Relaxed surfaces of MgIrIn (P42/mmc)

Miller indices refer to the conventional cell with roughly a = 4.5 Å, c = 6.0 Å. A slab's termination, or an adsorbate's site, needn't be the most stable one. Unless it was free, the lattice is the bulk crystal's, which may come from another functional.

A (100) slab (12 In, 12 Ir and 12 Mg atoms), relaxed in r2SCAN:
36
Lattice="5.9128 0 0 0 9.0997 0 0 0 27.9896" pbc="T T F"
In 0 0 7.088
Mg 2.956 0 7.065
Ir 1.568 0 9.305
Ir 4.345 0 9.305
Mg 0 2.239 9.304
In 2.956 2.421 9.334
In 2.956 6.679 9.334
Mg 0 6.86 9.304
Ir 1.346 4.55 9.647
Ir 4.567 4.55 9.647
In 0 0 11.533
Mg 2.956 0 11.629
Mg 2.956 4.55 11.792
In 0 4.55 11.872
Ir 1.455 0 13.863
Ir 4.458 0 13.863
Mg 0 2.275 13.995
In 2.956 2.275 13.995
Mg 0 6.825 13.995
In 2.956 6.825 13.995
Ir 1.455 4.55 14.126
Ir 4.458 4.55 14.126
In 0 0 16.117
Mg 2.956 0 16.198
Mg 2.956 4.55 16.36
In 0 4.55 16.457
Ir 1.346 0 18.343
Ir 4.567 0 18.343
In 2.956 2.129 18.655
Mg 0 2.31 18.686
Ir 1.568 4.55 18.685
Ir 4.345 4.55 18.685
Mg 0 6.789 18.686
In 2.956 6.971 18.655
In 0 4.55 20.901
Mg 2.956 4.55 20.925

A (100) slab (6 In, 6 Ir and 6 Mg atoms), relaxed in r2SCAN with the first 6 atoms held:
18
Lattice="4.5499 0 0 0 5.9128 0 0 0 25.7146" pbc="T T F"
Mg 2.275 0 11.72
Ir 0 1.478 11.72
In 2.275 2.956 11.72
Ir 0 4.435 11.72
In 0 0 13.995
Mg 0 2.956 13.995
Mg 2.275 0 6.873
In 2.275 2.956 7.021
Ir 0 1.459 7.262
Ir 0 4.454 7.262
In 0 0 9.441
Mg 0 2.956 9.43
In 2.275 2.956 16.231
Mg 2.275 0 16.258
Ir 0 1.487 16.268
Ir 0 4.425 16.268
In 0 0 18.542
Mg 0 2.956 18.487

A (112) slab (10 In, 10 Ir and 10 Mg atoms), relaxed in r2SCAN:
30
Lattice="6.4345 0 0 0 8.7387 0 0 0 23.0475" pbc="T T F"
In 1.555 0.843 7.018
In 1.663 5.212 7.018
Mg 4.846 0.856 7.068
Mg 4.806 5.225 7.068
Ir 0.069 3.022 7.381
Ir 3.149 7.392 7.381
Ir 3.221 0.584 9.273
Ir 6.431 4.953 9.273
Mg 1.652 2.766 9.377
In 4.778 2.78 9.366
Mg 1.565 7.135 9.377
In 4.874 7.149 9.366
In 1.609 0.447 11.524
Mg 4.826 0.447 11.524
Ir 3.203 2.632 11.524
In 1.609 4.817 11.524
Mg 4.826 4.817 11.524
Ir 0.014 7.001 11.524
Mg 1.652 2.498 13.67
In 4.778 2.484 13.681
Mg 1.565 6.868 13.67
In 4.874 6.853 13.681
Ir 6.431 0.311 13.774
Ir 3.221 4.681 13.774
Ir 0.069 2.242 15.667
Ir 3.149 6.611 15.667
Mg 4.806 0.039 15.98
In 1.663 0.052 16.029
In 1.555 4.422 16.029
Mg 4.846 4.408 15.98

A (111) slab (20 In, 20 Ir and 20 Mg atoms), relaxed in r2SCAN:
60
Lattice="6.4345 0 0 0 13.4629 0 0 0 28.47" pbc="T T F"
Ir 6.399 1.319 7.553
In 4.865 12.654 7.767
Mg 4.808 5.668 7.92
Mg 1.509 12.639 7.895
In 1.738 5.608 8.045
Ir 0.006 3.705 8.649
Ir 3.268 10.764 8.824
Mg 1.606 8.645 9.082
In 4.766 8.616 9.1
In 1.877 1.871 9.203
Mg 4.912 1.682 9.531
Ir 6.4 6.605 9.891
Ir 3.211 13.147 10.014
In 4.781 4.461 10.634
Mg 4.917 11.148 10.749
Mg 1.457 4.368 10.808
In 1.587 11.11 10.819
Ir 6.42 9.027 11.349
Ir 3.225 2.382 11.463
Mg 1.496 0.356 12.02
In 1.657 7.033 12.031
Mg 4.819 7.013 12.098
In 4.681 0.234 12.237
Ir 3.218 4.964 12.807
Ir 6.409 11.7 12.869
Mg 4.919 2.944 13.436
In 4.793 9.608 13.489
In 1.696 2.856 13.614
Mg 1.526 9.565 13.576
Ir 6.417 0.82 14.235
Ir 3.202 7.551 14.235
Mg 1.526 5.538 14.894
In 1.696 12.247 14.856
In 4.793 5.495 14.981
Mg 4.919 12.159 15.034
Ir 6.409 3.403 15.601
Ir 3.218 10.139 15.663
In 4.681 1.406 16.233
In 1.657 8.07 16.439
Mg 4.819 8.09 16.372
Mg 1.496 1.284 16.45
Ir 3.225 12.721 17.007
Ir 6.42 6.076 17.121
In 1.587 3.993 17.651
Mg 4.917 3.955 17.721
Mg 1.457 10.735 17.662
In 4.781 10.641 17.836
Ir 3.211 1.956 18.456
Ir 6.4 8.498 18.579
Mg 4.912 13.421 18.939
In 1.877 13.231 19.267
Mg 1.606 6.457 19.388
In 4.766 6.487 19.37
Ir 3.268 4.339 19.646
Ir 0.006 11.398 19.821
In 1.738 9.495 20.425
Mg 1.509 2.464 20.575
Mg 4.808 9.435 20.55
In 4.865 2.449 20.703
Ir 6.399 0.321 20.917

A (201) slab (10 In, 10 Ir and 10 Mg atoms), relaxed in r2SCAN with the first 12 atoms held:
30
Lattice="4.5499 0 0 0 12.6707 0 0 0 24.4252" pbc="T T F"
Mg 0 1.942 10.355
In 2.275 8.278 10.355
Ir 0 9.657 10.886
In 0 4.702 11.416
Mg 2.275 11.037 11.416
Ir 0 12.417 11.947
In 2.275 1.125 12.478
Mg 0 7.461 12.478
Ir 0 2.505 13.009
Mg 2.275 3.885 13.54
In 0 10.22 13.54
Ir 0 5.264 14.07
In 0 6.193 7.203
Mg 2.275 0.167 7.277
Ir 0 1.405 7.886
In 2.275 2.951 7.863
Mg 0 8.986 8.307
Ir 0 4.074 8.762
In 0 11.834 9.235
Mg 2.275 5.465 9.373
Ir 0 6.89 9.86
Mg 0 0.308 14.542
In 2.275 6.737 14.6
Ir 0 8.147 15.189
In 0 3.041 15.724
Mg 2.275 9.283 16.119
Ir 0 10.82 16.09
Mg 0 5.997 16.59
In 2.275 12.139 16.941
Ir 0 0.732 17.014
